Monoclinic Na2CdSiSe2S2 from first principles

Na2CdSiSe2S2 was built from Na2CdSiSe4 (I-42m; itself a constructed crystal) by replacing 50% of the Se by S in an ordered pattern.

How was it computed?
We optimised the atoms and lattice with plane-wave HSE06 in VASP, keeping the symmetry. For comparison we relaxed it with r2SCAN (VASP) and the machine-learned potential PET-OMAD-S.

Computing times, on virtual CPUs of a shared Intel Xeon server
Method | k-points | One run
HSE06 (VASP) | 3×3×3 | not given
r2SCAN (VASP) | 5×5×5 | not given
r2SCAN+D3(BJ) (GPAW) | 5×5×5 | 6.4 min on 2 CPUs
TASK (GPAW) | 5×5×5 | 3.2 min on 2 CPUs
HSEsol (VASP) | 3×3×3 | not given
HSE06+BSE (VASP) | 5×5×5 | not given
PET-OMAD-S | n/a | under 1 s on 1 CPU
One run is the wall time to compute the 8-atom cell from scratch, at fixed geometry with those k-points, plus any analysis of its bands, orbitals and charges, which differs between methods. Semilocal runs correct the energies, forces and stresses of HSE06 (VASP) and HSEsol (VASP) for a coarse k-mesh, and a single run's time leaves them out. The time of a method with +BSE in its name includes its semilocal bands and screening, but not the run whose gap it borrows.

The formation energy's elemental references include the S8 molecule. The HSE06 k-mesh is coarse, which can put its gap about 0.05 eV off.

Where are the atoms?
data_Na2CdSiSe2S2
_symmetry_space_group_name_H-M 'C2'
_symmetry_Int_Tables_number 5
_cell_length_a 9.351
_cell_length_b 7.807
_cell_length_c 6.575
_cell_angle_alpha 90
_cell_angle_beta 130.02
_cell_angle_gamma 90
loop_
_atom_site_label
_atom_site_fract_x
_atom_site_fract_y
_atom_site_fract_z
Na1 0 0.5623 0
Na2 0 0.4565 0.5
Si1 0 0.992 0.5
Se1 0.3188 0.3335 0.1173
S1 0.1737 0.1466 0.47
Cd1 0 0.0291 0

What is known of its stability?
At 0 K, PET-OMAD-S finds no imaginary vibration in a supercell of 64 atoms.

What does the calculation predict?
Band gap (eV): HSE06 gives 3.08, r2SCAN gives 2.60
Formation energy (eV/atom): HSE06 gives −0.927, r2SCAN gives −0.995, PET-OMAD-S gives −0.838
Volume per atom (Å³): HSE06 gives 22.97, r2SCAN gives 22.63, PET-OMAD-S gives 21.78
Bulk modulus (GPa): PET-OMAD-S gives 29

In HSE06 the gap is indirect. Excitons were added by the Bethe-Salpeter equation (HSE06+BSE, in VASP), on r2SCAN bands moved rigidly to the gap of HSE06. The equation's k-mesh and limited bands can put its refractive index 5% off, or 10% near the absorption edge. HSE06's gap is often 1 to 3 eV too narrow in a wide-gap crystal, and about 1 eV in a thin film, which puts the excitons too low by as much, and an index up to 15% too high. In HSE06+BSE, the mean refractive index at 589 nm is 2.59.